Relaxed structures from a DFT study of these cases:
- Al on Ga's site with added F near the interface of amorphous SiO2 on amorphous InGaZnO4 (model 2)
- Al on Ga's site near the interface of amorphous SiO2 on amorphous InGaZnO4 (model 2)

They can include metastable forms and reference structures, such as a clean host or a free molecule. Learned potentials proposed many of the starting structures, and made any amorphous part.

A periodic cell (AlFGa19In20O150Si35Zn20, charge +1), relaxed in r2SCAN:
246
Lattice="11 0 0 0 11 0 0 0 26.7144" pbc="T T T"
In 8.373 5.779 0.094
In 10.983 9.022 0.079
Zn 9.019 1.156 0.235
O 6.987 1.442 0.156
O 3.512 9.035 0.157
O 7.243 3.937 0.549
Zn 10.714 3.512 0.592
O 6.678 6.885 0.778
Zn 5.882 0.152 0.939
O 6.78 9.466 0.907
O 9.725 10.543 1.008
Ga 2.546 10.511 1.091
Zn 2.663 7.544 1.249
O 9.724 7.81 1.319
Zn 2.333 2.571 1.668
O 4.228 0.038 1.787
O 9.559 2.411 1.822
O 3.957 6.248 1.787
O 1.438 9.178 1.82
O 1.009 4.094 1.984
O 1.612 0.857 2.131
O 9.05 5.323 2.117
In 8.467 9.232 2.267
Zn 10.565 0.713 2.439
Zn 10.684 6.56 2.38
In 7.887 3.443 2.596
In 5.729 6.617 2.664
O 3.475 3.31 2.969
O 1.466 6.831 2.969
In 2.816 5.24 3.238
O 6.634 1.985 3.371
O 7.465 7.635 3.463
Ga 4.587 10.245 3.452
Ga 1.618 8.597 3.631
O 8.966 10.792 3.582
In 0.023 3.587 3.721
O 6.728 5.055 3.738
O 3.536 8.745 3.708
O 6.397 10.191 3.719
Zn 4.827 2.376 3.906
Ga 8.469 5.965 3.853
Zn 1.938 0.8 4.17
O 0.207 1.649 4.296
Ga 7.393 0.655 4.431
O 9.146 4.014 4.418
O 3.863 0.624 4.451
O 10.04 6.716 4.46
O 4.365 6.211 4.595
O 0.941 10.034 4.627
O 1.536 4.593 5.069
Zn 6.891 8.701 5.089
Zn 10.142 0.107 5.151
O 4.575 3.505 5.547
Ga 5.654 5.105 5.532
O 1.762 7.818 5.536
Ga 3.716 7.794 5.465
O 8.646 1.283 5.714
O 5.047 9.104 5.918
Ga 2.767 3.525 6.043
In 0.308 6.338 6.12
O 6.654 6.785 6.113
O 6.197 0.908 6.23
O 8.269 9.473 6.211
O 2.433 1.724 6.369
In 9.115 3.182 6.439
O 7.185 4.246 6.43
In 4.285 0.127 6.48
Ga 1.097 9.46 6.478
O 9.686 5.259 7.046
O 10.971 10.918 6.961
Ga 7.932 5.846 7.056
Zn 6.211 2.637 7.152
O 3.785 7.205 7.237
Zn 7.852 0.277 7.317
O 2.667 10.025 7.314
Ga 0.928 1.379 7.452
Zn 5.624 7.838 7.472
O 10.869 8.28 7.481
O 10.868 2.882 7.561
O 4.997 5.096 7.639
Ga 9.047 8.726 7.661
O 2.538 4.045 7.83
O 7.945 2.245 8.17
Ga 3.177 5.825 8.236
O 1.235 6.18 8.232
O 5.163 3.799 8.362
O 8.203 7.145 8.377
O 4.53 0.828 8.639
Zn 0.56 4.37 8.577
Zn 3.351 2.458 8.701
O 8.363 9.996 8.852
O 5.505 8.893 9.018
O 1.699 1.419 9.148
In 3.587 9.738 9.16
Ga 0.74 7.829 9.259
F 6.921 5.098 9.542
Ga 8.517 2.712 9.836
O 2.581 7.979 9.794
Ga 8.829 6.147 9.877
O 3.93 5.667 9.973
O 0.487 9.626 10.036
Al 5.318 4.534 10.12
Zn 9.8 10.546 10.057
O 9.364 4.381 10.241
O 9.852 1.506 10.262
O 10.37 7.125 10.261
In 6.983 8.921 10.436
Ga 0.602 1.992 10.486
O 4.129 3.063 10.566
In 5.111 1.168 10.671
O 1.075 3.829 10.684
O 7.17 2.167 11.047
O 3.548 10.672 11.092
O 7.893 7.096 11.173
Ga 3.605 7.151 11.206
Ga 2.78 4.06 11.493
O 6.101 10.556 11.51
O 8.716 9.745 11.578
In 1.589 10.107 11.726
O 5.285 7.863 11.848
O 5.73 4.749 11.859
Zn 10.558 4.684 11.896
O 0.951 1.12 12.037
O 2.846 5.763 12.298
In 9.666 7.968 12.281
In 7.693 0.457 12.448
O 2.732 8.342 12.463
Zn 6.836 3.401 12.697
O 10.771 6.309 12.85
In 6.683 6.387 12.77
In 4.395 9.621 12.905
O 2.749 3.336 13.193
Zn 1.44 7.048 13.281
O 0.291 9.119 13.286
O 6.145 1.796 13.467
O 8.096 4.702 13.464
O 10.404 3.495 13.573
O 9.06 0.812 13.832
In 1.043 2.108 13.813
O 8.153 7.561 13.82
O 2.402 10.611 13.802
In 3.479 5.012 14.221
O 5.565 10.469 14.332
O 5.283 6.196 14.413
Si 9.208 4.11 14.533
Si 1.131 9.893 14.481
Si 5.593 1.009 14.799
Si 9.529 0.027 15.139
O 0.173 0.087 15.052
O 2.198 6.447 15.107
O 4.135 1.576 15.23
O 8.916 9.549 15.238
Si 8.167 8.133 15.337
O 8.342 3.037 15.39
O 1.678 2.673 15.614
O 4.033 8.227 15.572
O 9.836 5.063 15.707
Si 5.305 7.224 15.702
O 1.455 8.886 15.692
O 6.608 8.135 15.793
Si 2.537 7.746 16.041
O 6.583 1.249 16.067
Si 3.158 2.47 16.134
O 3.913 4.009 16.153
O 9.156 0.793 16.5
Si 7.999 1.913 16.494
O 8.93 7.31 16.48
Si 9.398 5.879 17.049
O 5.098 6.247 16.974
Si 4.656 4.771 17.443
O 3.082 1.954 17.638
O 2.565 7.543 17.625
O 8.195 5.144 17.85
O 5.914 3.908 17.882
O 8.021 2.505 17.991
O 10.549 6.162 18.149
O 0.703 0.788 18.414
Si 7.41 3.898 18.512
O 3.614 4.84 18.646
Si 1.972 1.775 18.793
Si 2.567 7.927 19.2
O 1.363 3.193 19.265
O 9.84 9.776 19.273
O 2.982 9.462 19.471
Si 10.825 0.053 19.581
Si 10.839 6.552 19.707
O 1.11 7.541 19.755
O 2.87 1.088 19.954
O 3.627 7.041 20.018
O 7.393 3.933 20.121
Si 3.776 5.449 20.152
O 9.898 1.134 20.376
O 9.67 7.423 20.433
O 0.108 5.159 20.509
Si 2.544 10.615 20.533
Si 9.27 8.985 20.62
O 0.946 10.516 20.635
Si 1.233 3.997 20.666
O 5.238 5.226 20.722
O 2.635 4.733 21.033
O 7.681 9.039 20.991
Si 6.489 4.46 21.367
Si 9.374 0.583 21.819
O 0.957 2.874 21.796
O 7.753 0.528 21.928
O 9.808 9.972 21.853
O 3.181 10.508 21.986
O 5.888 3.239 22.239
Si 7.222 10.001 22.247
O 7.314 5.492 22.264
O 5.631 9.867 22.334
O 10.021 1.512 22.967
Si 4.389 10.616 23.03
Si 0.442 2.267 23.192
O 4.875 1.109 23.396
O 9.593 4.973 23.41
O 8.809 7.392 23.393
Si 8.236 5.872 23.532
Si 5.319 2.636 23.608
O 7.816 9.714 23.74
O 1.375 1.219 24.029
O 3.966 3.381 24.177
O 0.456 3.479 24.249
O 0.915 6.008 24.298
Si 8.848 8.651 24.41
O 3.88 9.922 24.39
Si 10.753 4.894 24.506
O 6.468 2.822 24.752
O 3.189 7.356 24.804
O 7.526 5.618 24.933
O 10.281 9.171 24.869
Si 2.04 6.374 25.402
Si 3.985 8.655 25.375
O 5.563 8.299 25.465
Si 1.204 1.263 25.653
Si 3.469 3.53 25.705
O 8.141 8.145 25.817
O 2.757 4.965 25.921
O 10.205 4.915 26.057
O 10.785 1.823 26.21
O 2.382 2.365 26.245
O 1.531 10.803 26.261
Si 6.371 2.904 26.371
O 1.298 7.139 26.621
Si 6.712 8.221 26.567
O 4.763 3.177 26.668

A periodic cell (AlFGa19In20O150Si35Zn20, charge -1), relaxed in r2SCAN:
246
Lattice="11 0 0 0 11 0 0 0 26.7144" pbc="T T T"
In 8.398 5.798 0.141
In 10.986 9.005 0.091
Zn 9.02 1.122 0.246
O 6.982 1.444 0.164
O 3.497 9.029 0.161
Zn 10.705 3.491 0.634
O 7.227 3.954 0.56
O 6.694 6.926 0.772
O 6.795 9.505 0.935
O 9.737 10.509 1.009
Ga 2.541 10.496 1.128
Zn 5.941 0.228 1.151
Zn 2.657 7.534 1.268
O 9.699 7.758 1.289
O 3.95 6.202 1.707
O 4.224 0.002 1.837
O 9.512 2.373 1.782
Zn 2.343 2.515 1.759
O 1.421 9.151 1.824
O 1.006 4.03 2.029
O 9.064 5.288 2.12
O 1.623 0.816 2.172
In 8.466 9.181 2.299
Zn 10.677 6.539 2.4
Zn 10.553 0.691 2.458
In 7.867 3.389 2.602
In 5.704 6.616 2.627
O 1.476 6.804 2.936
O 3.546 3.294 2.968
In 2.821 5.205 3.206
O 6.574 1.909 3.322
O 7.454 7.58 3.489
Ga 4.545 10.192 3.503
O 8.921 10.768 3.554
O 6.725 5.013 3.665
Ga 1.622 8.552 3.657
O 3.52 8.681 3.694
In 0.034 3.58 3.813
O 6.355 10.129 3.77
Ga 8.475 5.919 3.879
Zn 4.801 2.336 4.049
O 0.126 1.597 4.218
Zn 1.905 0.807 4.316
O 9.108 4.012 4.403
O 10.061 6.691 4.422
O 3.861 0.566 4.531
Ga 7.338 0.614 4.463
O 4.412 6.197 4.454
O 0.915 9.979 4.631
O 1.517 4.619 5.058
Zn 10.078 0.05 5.154
Zn 6.863 8.594 5.161
Ga 5.716 5.088 5.374
Ga 3.688 7.631 5.502
O 4.533 3.594 5.609
O 1.774 7.739 5.557
O 8.635 1.3 5.65
O 4.999 8.932 5.935
Ga 2.724 3.569 6.107
O 8.299 9.486 6.109
O 6.197 0.919 6.221
O 2.261 1.775 6.203
In 0.218 6.306 6.159
O 6.619 6.651 6.193
In 9.012 3.201 6.436
O 7.018 4.151 6.425
Ga 1.084 9.458 6.481
In 4.368 10.981 6.533
O 10.968 10.938 6.931
O 9.543 5.271 7.045
O 3.92 6.617 7.106
Zn 7.876 0.332 7.306
Zn 6.119 2.64 7.349
O 2.691 9.873 7.273
Ga 0.857 1.462 7.414
O 10.857 2.999 7.446
Ga 7.735 5.695 7.384
O 10.869 8.286 7.447
Zn 5.52 7.714 7.567
Ga 9.033 8.751 7.593
O 2.666 4.047 7.867
O 8.001 2.198 8.135
O 1.055 6.104 8.238
Ga 2.931 5.848 8.429
O 8.211 7.295 8.379
O 4.407 0.766 8.535
Zn 0.164 4.416 8.761
O 5.506 9.131 8.831
O 8.412 10.068 8.775
Zn 3.315 2.504 8.874
O 5.353 3.28 9.009
O 1.631 1.402 9.078
O 7.455 4.879 9.137
Ga 0.686 7.828 9.248
In 3.544 9.796 9.181
F 5.692 6.53 9.271
O 2.64 7.761 9.59
Ga 8.565 2.858 9.759
Al 5.687 4.843 9.832
Ga 8.775 6.129 9.851
O 0.518 9.6 10.005
Zn 9.843 10.638 9.984
O 9.921 1.585 10.122
O 3.768 5.353 10.064
O 9.647 4.406 10.215
O 10.344 7.122 10.268
In 6.992 8.965 10.257
In 5.325 1.466 10.386
Ga 0.671 2.039 10.492
O 1.12 3.854 10.763
O 3.619 2.519 10.858
O 3.457 10.637 11.044
O 7.355 2.224 11.065
O 7.883 7.147 11.15
Ga 3.603 7.111 11.175
O 6.088 10.692 11.281
Ga 2.905 4.089 11.452
O 8.725 9.782 11.493
O 5.918 4.82 11.619
In 1.543 10.162 11.735
O 5.263 7.908 11.766
Zn 10.699 4.725 11.932
O 0.808 1.119 12.062
In 9.648 7.994 12.229
O 2.699 8.372 12.346
In 7.669 0.468 12.363
O 2.882 5.819 12.352
Zn 6.891 3.463 12.604
In 6.662 6.454 12.72
In 4.412 9.727 12.697
O 10.766 6.361 12.884
Zn 1.443 7.128 13.232
O 2.7 3.463 13.268
O 0.282 9.132 13.311
O 6.189 1.897 13.446
O 8.074 4.752 13.52
O 10.391 3.508 13.596
In 1.085 2.168 13.782
O 8.134 7.613 13.806
O 2.384 10.649 13.796
O 8.926 0.747 13.873
O 5.577 10.527 14.176
In 3.412 5.098 14.264
O 5.261 6.261 14.378
Si 9.199 4.124 14.543
Si 1.116 9.945 14.484
Si 5.615 1.052 14.711
O 0.137 0.126 15.037
O 2.15 6.532 15.14
Si 9.503 0.012 15.151
O 4.159 1.595 15.201
Si 8.153 8.134 15.336
O 8.979 9.505 15.335
O 8.349 3.058 15.434
O 4.023 8.28 15.607
O 1.673 2.61 15.651
O 9.861 5.055 15.732
Si 5.292 7.276 15.674
O 1.456 8.985 15.74
O 6.588 8.195 15.78
O 6.577 1.225 16.022
Si 3.178 2.471 16.109
Si 2.52 7.824 16.057
O 3.906 4.029 16.16
O 9.141 0.784 16.519
Si 7.977 1.896 16.48
O 8.827 7.248 16.495
O 5.101 6.273 16.94
Si 9.402 5.862 17.059
Si 4.663 4.802 17.424
O 3.137 1.971 17.633
O 2.557 7.589 17.645
O 5.924 3.956 17.886
O 8.271 5.085 17.924
O 7.953 2.451 18.002
O 10.564 6.218 18.14
O 0.741 0.803 18.405
Si 7.41 3.866 18.528
O 3.635 4.879 18.645
Si 2.013 1.795 18.769
Si 2.58 7.951 19.215
O 1.392 3.205 19.256
O 9.88 9.788 19.265
O 2.998 9.483 19.497
Si 10.854 0.077 19.565
Si 10.855 6.57 19.701
O 1.131 7.553 19.791
O 2.901 1.115 19.947
O 3.648 7.067 20.031
O 7.371 3.895 20.143
Si 3.794 5.473 20.153
O 9.911 1.153 20.351
O 9.686 7.44 20.435
O 0.118 5.164 20.489
Si 2.565 10.652 20.54
Si 9.293 9.004 20.608
O 0.966 10.561 20.642
Si 1.25 4.007 20.657
O 5.247 5.243 20.747
O 2.646 4.755 21.026
O 7.701 9.065 20.971
Si 6.485 4.448 21.387
Si 9.389 0.605 21.796
O 0.979 2.884 21.791
O 9.826 9.996 21.837
O 7.767 0.551 21.898
O 3.205 10.555 21.99
Si 7.241 10.024 22.233
O 5.863 3.233 22.254
O 7.321 5.464 22.295
O 5.649 9.88 22.327
O 10.035 1.532 22.943
Si 4.407 10.618 23.045
Si 0.462 2.274 23.192
O 4.909 1.096 23.439
O 9.609 4.996 23.426
O 8.783 7.41 23.385
Si 5.32 2.636 23.638
Si 8.245 5.881 23.556
O 7.851 9.75 23.717
O 1.378 1.217 24.032
O 3.957 3.363 24.193
O 0.467 3.486 24.241
O 0.931 6.006 24.298
Si 8.857 8.669 24.407
O 3.868 9.896 24.372
Si 10.767 4.896 24.526
O 6.476 2.847 24.766
O 3.215 7.338 24.815
O 10.305 9.15 24.857
O 7.558 5.645 24.967
Si 2.053 6.369 25.41
Si 3.987 8.654 25.392
O 5.572 8.337 25.477
Si 1.205 1.255 25.666
Si 3.46 3.513 25.728
O 8.136 8.209 25.809
O 2.752 4.951 25.921
O 10.223 4.901 26.072
O 10.781 1.815 26.197
O 2.377 2.354 26.253
O 1.54 10.798 26.272
Si 6.372 2.907 26.392
O 1.3 7.138 26.611
Si 6.721 8.275 26.583
O 4.76 3.165 26.674

A periodic cell (AlFGa19In20O150Si35Zn20, net moment 1 μB), relaxed in r2SCAN:
246
Lattice="11 0 0 0 11 0 0 0 26.7144" pbc="T T T"
In 8.407 5.79 0.136
In 10.982 9.002 0.085
Zn 9.027 1.129 0.244
O 6.986 1.445 0.16
O 3.507 9.028 0.153
Zn 10.723 3.49 0.624
O 7.235 3.949 0.567
O 6.695 6.903 0.771
O 6.779 9.477 0.925
Zn 5.9 0.182 1.016
O 9.732 10.511 1.013
Ga 2.54 10.492 1.113
Zn 2.661 7.533 1.252
O 9.699 7.763 1.297
Zn 2.36 2.51 1.746
O 3.943 6.195 1.712
O 4.228 0.013 1.81
O 9.535 2.381 1.8
O 1.431 9.147 1.821
O 1.023 4.032 2.028
O 9.07 5.289 2.131
O 1.629 0.813 2.173
In 8.456 9.187 2.288
Zn 10.676 6.55 2.403
Zn 10.563 0.684 2.452
In 7.875 3.39 2.597
In 5.702 6.606 2.621
O 3.512 3.272 3.028
O 1.47 6.807 2.954
In 2.802 5.198 3.19
O 6.597 1.934 3.37
O 7.447 7.577 3.486
Ga 4.56 10.196 3.466
Ga 1.643 8.558 3.647
O 8.928 10.758 3.563
O 6.727 5.011 3.676
O 3.542 8.679 3.693
In 0.023 3.564 3.789
O 6.359 10.12 3.78
Ga 8.471 5.924 3.876
Zn 4.816 2.327 4.05
O 0.133 1.59 4.232
Zn 1.915 0.805 4.293
O 9.112 4.012 4.421
O 10.047 6.697 4.444
O 3.865 0.554 4.515
Ga 7.353 0.602 4.452
O 4.405 6.171 4.462
O 0.931 9.974 4.633
O 1.506 4.612 5.065
Zn 10.093 0.042 5.15
Zn 6.867 8.586 5.152
Ga 5.724 5.083 5.375
Ga 3.701 7.613 5.499
O 1.794 7.741 5.571
O 8.635 1.267 5.677
O 4.567 3.562 5.654
O 5.007 8.91 5.95
Ga 2.731 3.563 6.079
In 0.232 6.306 6.139
O 8.284 9.47 6.13
O 6.189 0.901 6.22
O 2.276 1.769 6.22
O 6.627 6.638 6.208
In 8.99 3.175 6.424
O 7.017 4.142 6.451
Ga 1.095 9.447 6.478
In 4.371 10.946 6.502
O 10.972 10.919 6.936
O 9.561 5.248 7.102
O 3.94 6.619 7.124
Zn 7.857 0.297 7.307
Zn 6.066 2.619 7.297
O 2.692 9.896 7.288
Ga 0.853 1.447 7.402
Ga 7.737 5.683 7.399
O 10.875 8.276 7.45
O 10.817 2.957 7.454
Zn 5.532 7.725 7.579
Ga 9.04 8.736 7.601
O 2.708 4.037 7.846
O 7.907 2.184 8.152
O 1.067 6.099 8.229
Ga 2.931 5.833 8.414
O 8.209 7.28 8.394
O 4.436 0.799 8.51
Zn 0.032 4.474 8.659
Zn 3.295 2.451 8.783
O 5.514 9.159 8.842
O 8.415 10.05 8.788
O 1.629 1.421 9.082
O 5.36 3.303 9.057
O 7.422 4.866 9.162
Ga 0.694 7.833 9.246
In 3.539 9.786 9.185
F 5.706 6.58 9.329
O 2.648 7.774 9.596
Ga 8.524 2.857 9.758
Al 5.684 4.9 9.892
Ga 8.778 6.133 9.867
O 0.545 9.614 9.997
Zn 9.85 10.628 9.987
O 9.891 1.588 10.106
O 3.774 5.374 10.063
O 9.637 4.402 10.205
O 10.351 7.125 10.261
In 7.004 8.932 10.271
In 5.385 1.335 10.355
Ga 0.622 2.084 10.458
O 3.815 2.672 10.72
O 1.138 3.866 10.768
O 3.513 10.715 11.029
O 7.325 2.199 11.061
O 7.897 7.14 11.168
Ga 3.619 7.151 11.185
O 6.13 10.639 11.325
Ga 2.896 4.175 11.415
O 8.752 9.781 11.5
O 5.908 4.837 11.661
In 1.573 10.204 11.718
O 5.282 7.916 11.781
Zn 10.711 4.752 11.924
O 0.854 1.161 12.016
In 9.674 8.009 12.242
O 2.725 8.427 12.33
In 7.697 0.456 12.399
O 2.879 5.864 12.357
Zn 6.884 3.458 12.615
In 4.433 9.741 12.719
In 6.694 6.458 12.76
O 10.801 6.385 12.873
O 2.807 3.437 13.168
Zn 1.467 7.169 13.255
O 0.321 9.162 13.298
O 6.212 1.882 13.449
O 8.099 4.748 13.496
O 10.425 3.533 13.58
In 1.121 2.194 13.745
O 8.173 7.618 13.814
O 2.411 10.694 13.772
O 8.998 0.774 13.855
O 5.604 10.529 14.195
In 3.441 5.085 14.251
O 5.284 6.261 14.389
Si 9.224 4.134 14.534
Si 1.155 9.972 14.475
Si 5.638 1.055 14.73
O 0.183 0.152 15.04
Si 9.547 0.035 15.149
O 2.19 6.54 15.122
O 4.18 1.604 15.202
Si 8.191 8.152 15.343
O 9.007 9.531 15.309
O 8.375 3.06 15.412
O 1.731 2.726 15.573
O 4.057 8.287 15.606
O 9.87 5.074 15.719
Si 5.324 7.282 15.685
O 1.502 8.996 15.71
O 6.624 8.199 15.777
O 6.606 1.24 16.03
Si 3.205 2.501 16.097
O 3.957 4.043 16.147
Si 2.554 7.829 16.053
O 9.172 0.801 16.513
Si 8.01 1.914 16.482
O 8.879 7.28 16.5
O 5.136 6.286 16.953
Si 9.424 5.877 17.059
Si 4.695 4.813 17.429
O 3.103 1.979 17.603
O 2.57 7.596 17.637
O 5.947 3.956 17.89
O 8.276 5.111 17.91
O 7.996 2.478 17.996
O 10.588 6.208 18.141
O 0.732 0.809 18.397
Si 7.436 3.884 18.53
O 3.647 4.878 18.632
Si 2.003 1.798 18.762
Si 2.593 7.953 19.214
O 1.389 3.209 19.253
O 9.882 9.789 19.261
O 3.012 9.484 19.497
Si 10.854 0.078 19.564
Si 10.869 6.57 19.704
O 1.145 7.554 19.787
O 2.908 1.116 19.923
O 3.663 7.063 20.02
O 7.398 3.906 20.144
Si 3.804 5.469 20.144
O 9.913 1.153 20.353
O 9.696 7.44 20.43
O 0.128 5.168 20.498
Si 2.573 10.658 20.531
Si 9.299 9.002 20.605
O 0.974 10.566 20.633
Si 1.257 4.008 20.657
O 5.258 5.232 20.731
O 2.657 4.752 21.017
O 7.707 9.06 20.97
Si 6.495 4.448 21.383
Si 9.396 0.601 21.798
O 0.99 2.885 21.793
O 9.834 9.991 21.836
O 7.774 0.545 21.906
O 3.21 10.578 21.985
O 5.873 3.23 22.249
Si 7.244 10.018 22.229
O 7.316 5.468 22.298
O 5.651 9.88 22.318
O 10.045 1.526 22.946
Si 4.414 10.622 23.038
Si 0.469 2.271 23.189
O 9.601 4.975 23.43
O 8.799 7.397 23.39
O 4.922 1.094 23.451
Si 5.328 2.637 23.633
Si 8.246 5.873 23.557
O 7.845 9.734 23.717
O 1.387 1.217 24.034
O 3.962 3.362 24.193
O 0.472 3.479 24.247
O 0.922 6.004 24.297
Si 8.858 8.662 24.403
O 3.876 9.893 24.365
Si 10.765 4.887 24.523
O 6.479 2.856 24.767
O 3.205 7.336 24.81
O 10.301 9.156 24.86
O 7.557 5.64 24.97
Si 2.046 6.364 25.405
Si 3.987 8.647 25.378
O 5.57 8.312 25.466
Si 1.21 1.254 25.663
Si 3.463 3.514 25.724
O 8.142 8.194 25.811
O 2.748 4.949 25.921
O 10.228 4.896 26.075
O 10.787 1.813 26.205
O 2.384 2.35 26.262
O 1.536 10.795 26.269
Si 6.374 2.912 26.389
O 1.297 7.133 26.613
Si 6.719 8.245 26.569
O 4.762 3.17 26.679

A periodic cell (AlFGa19In20O150Si35Zn20, charge +1), relaxed in r2SCAN:
246
Lattice="11 0 0 0 11 0 0 0 26.7144" pbc="T T T"
In 8.38 5.749 0.091
In 10.998 9.024 0.104
Zn 9.024 1.154 0.233
O 6.984 1.435 0.169
O 3.525 9.04 0.174
Zn 10.731 3.509 0.612
O 7.237 3.93 0.561
O 6.707 6.889 0.772
O 6.8 9.466 0.932
Zn 5.892 0.153 0.983
Ga 2.563 10.501 1.131
O 9.734 10.552 1.052
Zn 2.667 7.547 1.258
O 9.733 7.832 1.35
Zn 2.369 2.527 1.713
O 3.952 6.207 1.705
O 4.244 0.025 1.836
O 9.546 2.397 1.8
O 1.443 9.171 1.84
O 1.035 4.043 2.015
O 9.081 5.313 2.101
O 1.648 0.829 2.213
In 8.452 9.2 2.318
Zn 10.694 6.556 2.384
Zn 10.564 0.715 2.462
In 7.884 3.403 2.592
In 5.714 6.614 2.614
O 1.488 6.823 2.94
O 3.503 3.267 3.027
In 2.818 5.208 3.181
O 6.617 1.961 3.407
O 7.458 7.59 3.492
Ga 4.588 10.203 3.489
O 8.972 10.798 3.579
O 6.747 5.025 3.658
Ga 1.639 8.57 3.659
O 3.542 8.704 3.71
In 0.047 3.587 3.779
O 6.399 10.133 3.784
Ga 8.492 5.938 3.854
Zn 4.82 2.34 4.046
O 0.132 1.597 4.221
Zn 1.943 0.842 4.313
O 9.133 4.013 4.4
O 4.422 6.187 4.449
O 10.069 6.699 4.428
Ga 7.353 0.627 4.481
O 3.898 0.555 4.551
O 0.912 9.996 4.647
O 1.52 4.64 5.047
Zn 10.116 0.013 5.17
Zn 6.893 8.578 5.17
Ga 5.743 5.09 5.356
Ga 3.711 7.628 5.487
O 4.575 3.587 5.633
O 1.796 7.76 5.561
O 8.688 1.253 5.698
O 5.036 8.92 5.938
O 2.254 1.812 6.144
Ga 2.748 3.6 6.065
In 0.235 6.311 6.143
O 8.345 9.475 6.104
O 6.247 0.912 6.227
O 6.629 6.647 6.2
In 9.031 3.214 6.416
O 7.05 4.146 6.408
Ga 1.117 9.454 6.492
In 4.429 10.94 6.541
O 0.005 10.959 6.933
O 9.563 5.274 7.077
O 3.932 6.63 7.107
Zn 7.908 0.321 7.341
Zn 6.115 2.648 7.309
O 2.716 9.904 7.281
Ga 0.888 1.498 7.387
Ga 7.745 5.691 7.383
O 10.845 2.997 7.45
O 10.891 8.298 7.454
Zn 5.531 7.712 7.578
Ga 9.053 8.737 7.606
O 2.685 4.054 7.835
O 7.956 2.206 8.129
O 1.062 6.105 8.225
Ga 2.93 5.863 8.419
O 8.206 7.293 8.386
O 4.442 0.791 8.533
Zn 0.099 4.456 8.73
Zn 3.388 2.556 8.847
O 5.515 9.165 8.814
O 8.425 10.06 8.777
O 5.307 3.32 8.95
O 1.712 1.484 9.04
O 7.415 4.877 9.125
In 3.538 9.783 9.193
F 5.688 6.578 9.313
Ga 0.695 7.833 9.253
O 2.65 7.758 9.582
Ga 8.556 2.828 9.767
Al 5.668 4.878 9.843
Ga 8.76 6.124 9.86
O 0.55 9.619 9.989
Zn 9.845 10.624 10.011
O 9.951 1.58 10.057
O 3.764 5.355 10.052
O 9.617 4.396 10.208
O 10.338 7.126 10.255
In 6.978 8.926 10.276
In 5.31 1.357 10.438
Ga 0.687 2.062 10.456
O 1.122 3.871 10.736
O 3.692 2.586 10.807
O 7.327 2.173 11.038
O 3.497 10.672 11.044
Ga 3.618 7.114 11.18
O 7.884 7.134 11.159
O 6.101 10.627 11.318
Ga 2.888 4.131 11.443
O 8.733 9.774 11.49
O 5.916 4.811 11.612
In 1.56 10.177 11.733
O 5.273 7.902 11.77
Zn 10.687 4.701 11.928
O 0.845 1.141 12.019
In 9.648 8.002 12.244
O 2.708 8.385 12.317
In 7.645 0.427 12.422
O 2.892 5.83 12.358
Zn 6.889 3.445 12.589
In 6.676 6.429 12.744
In 4.407 9.703 12.743
O 10.804 6.368 12.82
O 2.722 3.439 13.216
Zn 1.464 7.142 13.253
O 0.306 9.121 13.301
O 6.173 1.886 13.425
O 8.089 4.74 13.471
O 10.404 3.525 13.581
O 8.992 0.784 13.826
In 1.075 2.164 13.771
O 8.163 7.592 13.804
O 2.402 10.639 13.775
O 5.612 10.531 14.172
In 3.414 5.069 14.275
O 5.266 6.238 14.37
Si 9.2 4.133 14.53
Si 1.135 9.941 14.481
Si 5.615 1.058 14.719
O 0.162 0.136 15.01
Si 9.521 0.035 15.125
O 2.156 6.533 15.118
O 4.152 1.585 15.194
Si 8.171 8.144 15.329
O 8.965 9.536 15.266
O 8.35 3.061 15.4
O 1.692 2.662 15.607
O 4.035 8.267 15.573
O 9.844 5.086 15.702
Si 5.303 7.26 15.667
O 1.474 8.982 15.728
O 6.602 8.178 15.754
O 6.589 1.244 16.011
Si 3.179 2.469 16.111
Si 2.537 7.818 16.055
O 3.917 4.02 16.155
O 9.155 0.801 16.489
Si 7.992 1.913 16.472
O 8.877 7.296 16.491
O 5.105 6.264 16.931
Si 9.402 5.883 17.051
Si 4.669 4.796 17.429
O 3.105 1.95 17.619
O 2.579 7.585 17.635
O 5.925 3.939 17.88
O 8.239 5.115 17.878
O 7.986 2.477 17.983
O 10.56 6.196 18.141
O 0.725 0.795 18.415
Si 7.416 3.883 18.515
O 3.633 4.875 18.639
Si 1.999 1.781 18.779
Si 2.583 7.947 19.213
O 1.391 3.198 19.259
O 9.869 9.783 19.282
O 2.998 9.478 19.495
Si 10.846 0.067 19.584
Si 10.855 6.562 19.703
O 1.128 7.55 19.768
O 2.898 1.104 19.948
O 3.646 7.06 20.028
O 7.391 3.911 20.127
Si 3.795 5.467 20.15
O 9.909 1.143 20.377
O 9.688 7.429 20.443
O 0.126 5.161 20.496
Si 2.563 10.641 20.543
Si 9.293 8.992 20.625
Si 1.256 4.002 20.658
O 5.255 5.24 20.729
O 0.964 10.55 20.652
O 2.655 4.743 21.027
O 7.702 9.048 20.997
Si 6.502 4.464 21.369
Si 9.395 0.59 21.822
O 0.985 2.882 21.798
O 7.774 0.537 21.942
O 9.827 9.978 21.862
O 3.199 10.541 21.999
O 5.891 3.256 22.258
O 7.341 5.494 22.26
O 5.648 9.876 22.344
Si 7.241 10.009 22.252
O 10.05 1.516 22.97
Si 4.406 10.625 23.042
Si 0.472 2.269 23.194
O 4.898 1.112 23.423
O 9.611 4.966 23.42
O 8.846 7.393 23.409
Si 8.26 5.874 23.531
Si 5.325 2.646 23.622
O 7.833 9.713 23.745
O 1.396 1.218 24.046
O 3.966 3.377 24.196
O 0.485 3.479 24.255
O 0.927 6.014 24.305
Si 8.87 8.659 24.417
O 3.889 9.921 24.397
Si 10.774 4.89 24.512
O 6.472 2.833 24.769
O 3.208 7.355 24.829
O 7.54 5.626 24.93
O 10.294 9.197 24.894
Si 2.048 6.378 25.412
Si 4 8.661 25.39
O 5.581 8.318 25.482
Si 1.213 1.264 25.669
Si 3.467 3.529 25.723
O 8.165 8.157 25.826
O 2.75 4.962 25.932
O 10.226 4.904 26.065
O 10.79 1.819 26.216
O 2.385 2.364 26.274
O 1.54 10.814 26.305
Si 6.365 2.897 26.385
O 1.298 7.149 26.624
Si 6.738 8.233 26.573
O 4.76 3.172 26.687
